Relaxed crystal structures

Mg2InC (P4/mmm), relaxed in r2SCAN:
{"group": "P4/mmm", "cell": {"a": 3.213, "c": 15.604}, "sites": [["Mg", "1a", 0, 0, 0], ["Mg", "1b", 0, 0, 0.5], ["Mg", "2h", 0.5, 0.5, 0.1771], ["In", "2h", 0.5, 0.5, 0.3621], ["C", "2h", 0.5, 0.5, 0.0419]]}

Mg2InC (P63/mmc), relaxed in r2SCAN:
{"group": "P6_3/mmc", "cell": {"a": 3.398, "c": 14.954}, "sites": [["Mg", "4f", "1/3", "2/3", 0.0683], ["In", "2d", "1/3", "2/3", 0.75], ["C", "2a", 0, 0, 0]]}

Mg2InC (P21/m), relaxed in r2SCAN:
{"group": "P2_1/m", "cell": {"a": 4.27, "b": 4.788, "c": 63.132, "beta": 90.87}, "sites": [["C", "2e", 0.0031, 0.25, 0.0279], ["C", "2e", 0.3348, 0.25, 0.0279], ["C", "2e", 0.0029, 0.75, 0.028], ["C", "2e", 0.3348, 0.75, 0.028], ["C", "4f", 0.5031, 0.0001, 0.0279], ["C", "4f", -0.1652, 0.0001, 0.0279], ["In", "2e", -0.0913, 0.25, 0.0899], ["Mg", "2e", 0.408, 0.75, 0.088], ["Mg", "2e", -0.0837, 0.75, 0.1242], ["Mg", "2e", 0.4165, 0.25, 0.125], ["In", "2e", -0.0758, 0.25, 0.1595], ["Mg", "2e", 0.4246, 0.75, 0.1613], ["In", "2e", -0.0673, 0.75, 0.1976], ["Mg", "2e", 0.4324, 0.25, 0.1959], ["Mg", "2e", -0.0595, 0.25, 0.2322], ["Mg", "2e", 0.4405, 0.75, 0.2324], ["In", "2e", -0.0518, 0.75, 0.2669], ["Mg", "2e", 0.4486, 0.25, 0.2685], ["In", "2e", -0.0434, 0.25, 0.3047], ["Mg", "2e", 0.4563, 0.75, 0.303], ["Mg", "2e", -0.0357, 0.75, 0.3393], ["Mg", "2e", 0.4643, 0.25, 0.3393], ["In", "2e", -0.028, 0.25, 0.3739], ["Mg", "2e", 0.4724, 0.75, 0.3757], ["In", "2e", -0.0196, 0.75, 0.4118], ["Mg", "2e", 0.48, 0.25, 0.4101], ["Mg", "2e", -0.0119, 0.25, 0.4464], ["Mg", "2e", 0.4881, 0.75, 0.4464], ["In", "2e", -0.0042, 0.75, 0.4811], ["Mg", "2e", 0.4962, 0.25, 0.4828]]}

Mg2InC (P3m1), relaxed in r2SCAN:
{"group": "P3m1", "cell": {"a": 4.94, "c": 58.931}, "sites": [["C", "1b", "1/3", "2/3", -0.0001], ["C", "1c", "2/3", "1/3", 0], ["C", "3d", 0.8332, 0.1668, 0], ["C", "3d", 0.1668, 0.8332, 0], ["C", "1a", 0, 0, 0.9399], ["C", "3d", 0.5001, 0.4999, 0.9399], ["C", "1b", "1/3", "2/3", 0.9398], ["C", "3d", 0.8334, 0.1666, 0.9399], ["Mg", "1a", 0, 0, 0.0521], ["Mg", "1a", 0, 0, 0.1036], ["Mg", "1a", 0, 0, 0.1561], ["Mg", "1a", 0, 0, 0.2097], ["Mg", "1a", 0, 0, 0.2633], ["Mg", "1a", 0, 0, 0.3167], ["Mg", "1a", 0, 0, 0.3703], ["Mg", "1a", 0, 0, 0.4238], ["Mg", "1a", 0, 0, 0.4774], ["Mg", "1a", 0, 0, 0.5308], ["Mg", "1a", 0, 0, 0.5843], ["Mg", "1a", 0, 0, 0.6379], ["Mg", "1a", 0, 0, 0.6914], ["Mg", "1a", 0, 0, 0.7448], ["Mg", "1a", 0, 0, 0.7984], ["Mg", "1a", 0, 0, 0.854], ["In", "1b", "1/3", "2/3", 0.069], ["Mg", "1c", "2/3", "1/3", 0.0798], ["Mg", "1b", "1/3", "2/3", 0.1235], ["In", "1c", "2/3", "1/3", 0.1327], ["In", "1b", "1/3", "2/3", 0.1814], ["Mg", "1c", "2/3", "1/3", 0.1844], ["Mg", "1b", "1/3", "2/3", 0.2361], ["In", "1c", "2/3", "1/3", 0.2365], ["In", "1b", "1/3", "2/3", 0.2894], ["Mg", "1c", "2/3", "1/3", 0.2907], ["Mg", "1b", "1/3", "2/3", 0.3425], ["In", "1c", "2/3", "1/3", 0.3445], ["In", "1b", "1/3", "2/3", 0.3966], ["Mg", "1c", "2/3", "1/3", 0.3974], ["Mg", "1b", "1/3", "2/3", 0.451], ["In", "1c", "2/3", "1/3", 0.4502], ["In", "1b", "1/3", "2/3", 0.5047], ["Mg", "1c", "2/3", "1/3", 0.5034], ["Mg", "1b", "1/3", "2/3", 0.5584], ["In", "1c", "2/3", "1/3", 0.5569], ["In", "1b", "1/3", "2/3", 0.6122], ["Mg", "1c", "2/3", "1/3", 0.6098], ["Mg", "1b", "1/3", "2/3", 0.6662], ["In", "1c", "2/3", "1/3", 0.6633], ["In", "1b", "1/3", "2/3", 0.7191], ["Mg", "1c", "2/3", "1/3", 0.7169], ["Mg", "1b", "1/3", "2/3", 0.773], ["In", "1c", "2/3", "1/3", 0.7707], ["In", "1b", "1/3", "2/3", 0.8268], ["Mg", "1c", "2/3", "1/3", 0.8223], ["Mg", "1b", "1/3", "2/3", 0.8816], ["In", "1c", "2/3", "1/3", 0.874]]}

Mg2InC (Cmmm), relaxed in r2SCAN:
{"group": "Cmmm", "cell": {"a": 5.123, "b": 17.039, "c": 4.991}, "sites": [["C", "2a", 0, 0, 0], ["C", "4i", 0, 0.0771, 0], ["In", "2c", 0.5, 0, 0.5], ["Mg", "4i", 0, 0.4109, 0], ["Mg", "4j", 0, 0.0871, 0.5], ["Mg", "4i", 0, 0.2004, 0], ["In", "4j", 0, 0.302, 0.5]]}

Mg2InC (P-3), relaxed in r2SCAN:
{"group": "P-3", "cell": {"a": 6.426, "c": 33.202}, "sites": [["C", "2d", "1/3", "2/3", 0.0002], ["C", "6g", 0.1905, 0.2381, 0], ["C", "6g", 0.4762, 0.0953, -0.0001], ["Mg", "1b", 0, 0, 0.5], ["Mg", "3f", 0.5, 0, 0.5], ["In", "2d", "1/3", "2/3", 0.5766], ["Mg", "6g", 0.8333, 0.6666, 0.5771], ["In", "2d", "2/3", "1/3", 0.6531], ["Mg", "6g", 0.1662, 0.3323, 0.6538], ["In", "2c", 0, 0, 0.7307], ["Mg", "6g", 0.5012, 0.0024, 0.7303], ["In", "2d", "1/3", "2/3", 0.8033], ["Mg", "6g", 0.8335, 0.6667, 0.8081], ["In", "6g", 0.1673, 0.335, 0.8851]]}

Mg2InC (Cm), relaxed in r2SCAN:
{"group": "Cm", "cell": {"a": 8.573, "b": 4.943, "c": 58.299, "beta": 90.58}, "sites": [["C", "2a", 0.4167, 0, 0], ["C", "2a", 0.9168, 0, 0.0006], ["C", "4b", 0.6668, 0.2501, 0], ["C", "2a", 0.7496, 0, 0.0002], ["C", "2a", 0.2501, 0, -0.0001], ["C", "4b", 0.0004, 0.2508, 0.0002], ["C", "2a", 0.0781, 0, 0.9397], ["C", "2a", 0.5783, 0, 0.9398], ["C", "4b", 0.3284, 0.2503, 0.9397], ["C", "2a", 0.2449, 0, 0.9395], ["C", "2a", 0.7449, 0, 0.9397], ["C", "4b", 0.4949, 0.25, 0.9397], ["Mg", "2a", -0.0806, 0, 0.0466], ["Mg", "2a", -0.0777, 0, 0.099], ["Mg", "2a", -0.0743, 0, 0.152], ["Mg", "2a", -0.0707, 0, 0.2062], ["Mg", "2a", -0.0667, 0, 0.2602], ["Mg", "2a", -0.0633, 0, 0.3141], ["Mg", "2a", -0.0599, 0, 0.3682], ["Mg", "2a", -0.0559, 0, 0.4222], ["Mg", "2a", -0.0527, 0, 0.4762], ["Mg", "2a", -0.0504, 0, 0.5301], ["Mg", "2a", -0.0463, 0, 0.5842], ["Mg", "2a", -0.0406, 0, 0.6382], ["Mg", "2a", -0.0381, 0, 0.6922], ["Mg", "2a", -0.0349, 0, 0.7463], ["Mg", "2a", -0.0234, 0, 0.8007], ["Mg", "2a", -0.0766, 0, 0.8585], ["In", "2a", 0.2539, 0, 0.0656], ["Mg", "2a", 0.5878, 0, 0.0753], ["Mg", "2a", 0.2568, 0, 0.1196], ["In", "2a", 0.5906, 0, 0.1288], ["In", "2a", 0.261, 0, 0.1767], ["Mg", "2a", 0.5945, 0, 0.1813], ["Mg", "2a", 0.2642, 0, 0.2322], ["In", "2a", 0.5974, 0, 0.2337], ["In", "2a", 0.2693, 0, 0.2867], ["Mg", "2a", 0.6024, 0, 0.2879], ["Mg", "2a", 0.2709, 0, 0.3403], ["In", "2a", 0.6039, 0, 0.342], ["In", "2a", 0.2762, 0, 0.3947], ["Mg", "2a", 0.6093, 0, 0.3957], ["Mg", "2a", 0.2791, 0, 0.4494], ["In", "2a", 0.6123, 0, 0.449], ["In", "2a", 0.2827, 0, 0.5038], ["Mg", "2a", 0.6157, 0, 0.5025], ["Mg", "2a", 0.2833, 0, 0.5582], ["In", "2a", 0.6161, 0, 0.5563], ["In", "2a", 0.2906, 0, 0.6125], ["Mg", "2a", 0.6235, 0, 0.6097], ["Mg", "2a", 0.2962, 0, 0.6671], ["In", "2a", 0.6296, 0, 0.6636], ["In", "2a", 0.2935, 0, 0.7209], ["Mg", "2a", 0.6267, 0, 0.7169], ["Mg", "2a", 0.3012, 0, 0.7759], ["In", "2a", 0.6326, 0, 0.7709], ["In", "2a", 0.3241, 0, 0.829], ["Mg", "2a", 0.6529, 0, 0.8231], ["Mg", "2a", 0.2478, 0, 0.8832], ["In", "2a", 0.5796, 0, 0.8748]]}

Mg2In (Cmmm), relaxed in r2SCAN:
{"group": "Cmmm", "cell": {"a": 4.502, "b": 13.479, "c": 4.431}, "sites": [["In", "4i", 0, 0.1631, 0], ["Mg", "4j", 0, 0.3316, 0.5], ["Mg", "2b", 0.5, 0, 0], ["Mg", "2d", 0, 0, 0.5]]}

Mg2InC (Cm), relaxed in r2SCAN:
{"group": "Cm", "cell": {"a": 8.56, "b": 4.937, "c": 59.41, "beta": 90.43}, "sites": [["C", "2a", 0.4167, 0, 0], ["C", "2a", 0.9165, 0, -0.0001], ["C", "4b", 0.6665, 0.2498, 0], ["C", "2a", 0.7499, 0, -0.0001], ["C", "2a", 0.2499, 0, 0.0001], ["C", "4b", -0.0001, 0.25, -0.0001], ["C", "2a", 0.0815, 0, 0.9404], ["C", "2a", 0.5817, 0, 0.9405], ["C", "4b", 0.3318, 0.2503, 0.9404], ["C", "2a", 0.2483, 0, 0.9403], ["C", "2a", 0.7483, 0, 0.9405], ["C", "4b", 0.4983, 0.25, 0.9405], ["In", "2a", -0.0832, 0, 0.066], ["Mg", "2a", -0.0808, 0, 0.1144], ["Mg", "2a", -0.0775, 0, 0.1666], ["Mg", "2a", -0.0732, 0, 0.2192], ["Mg", "2a", -0.0689, 0, 0.2725], ["Mg", "2a", -0.0657, 0, 0.3257], ["Mg", "2a", -0.0624, 0, 0.3786], ["Mg", "2a", -0.0582, 0, 0.4317], ["Mg", "2a", -0.0544, 0, 0.4848], ["Mg", "2a", -0.0523, 0, 0.5379], ["Mg", "2a", -0.0485, 0, 0.5909], ["Mg", "2a", -0.0431, 0, 0.6441], ["Mg", "2a", -0.0407, 0, 0.6971], ["Mg", "2a", -0.0383, 0, 0.7503], ["Mg", "2a", -0.0281, 0, 0.8036], ["Mg", "2a", -0.0711, 0, 0.8599], ["Mg", "2a", 0.2497, 0, 0.0573], ["Mg", "2a", 0.5843, 0, 0.0827], ["Mg", "2a", 0.2543, 0, 0.1447], ["In", "2a", 0.5871, 0, 0.1356], ["In", "2a", 0.2578, 0, 0.1965], ["Mg", "2a", 0.5906, 0, 0.1881], ["Mg", "2a", 0.2629, 0, 0.2484], ["In", "2a", 0.5959, 0, 0.2431], ["In", "2a", 0.2663, 0, 0.2997], ["Mg", "2a", 0.5994, 0, 0.2979], ["Mg", "2a", 0.2691, 0, 0.3527], ["In", "2a", 0.6022, 0, 0.3518], ["In", "2a", 0.2729, 0, 0.406], ["Mg", "2a", 0.606, 0, 0.4042], ["Mg", "2a", 0.2776, 0, 0.4594], ["In", "2a", 0.6108, 0, 0.4573], ["In", "2a", 0.2806, 0, 0.5121], ["Mg", "2a", 0.6138, 0, 0.5104], ["Mg", "2a", 0.2816, 0, 0.5656], ["In", "2a", 0.6145, 0, 0.5635], ["In", "2a", 0.2882, 0, 0.6189], ["Mg", "2a", 0.6211, 0, 0.6159], ["Mg", "2a", 0.2935, 0, 0.6724], ["In", "2a", 0.6269, 0, 0.6691], ["In", "2a", 0.2909, 0, 0.7251], ["Mg", "2a", 0.6242, 0, 0.7218], ["Mg", "2a", 0.2971, 0, 0.7791], ["In", "2a", 0.6289, 0, 0.7748], ["In", "2a", 0.3182, 0, 0.8316], ["Mg", "2a", 0.6481, 0, 0.826], ["Mg", "2a", 0.2518, 0, 0.8852], ["In", "2a", 0.584, 0, 0.8768]]}

Mg2InC (C2/m), relaxed in r2SCAN:
{"group": "C2/m", "cell": {"a": 10.411, "b": 6.404, "c": 13.293, "beta": 107.29}, "sites": [["Mg", "4e", 0.25, 0.25, 0], ["Mg", "4i", 0.1781, 0, 0.8061], ["Mg", "8j", 0.064, 0.2506, 0.1711], ["Mg", "8j", 0.1612, 0.2526, 0.59], ["In", "4i", 0.0753, 0, 0.3827], ["In", "4i", 0.326, 0, 0.2149], ["In", "4i", 0.4118, 0, 0.6193], ["C", "2a", 0, 0, 0], ["C", "2b", 0, 0.5, 0], ["C", "4i", 0.0722, 0, 0.9331], ["C", "4i", 0.3776, 0, 0.9324]]}
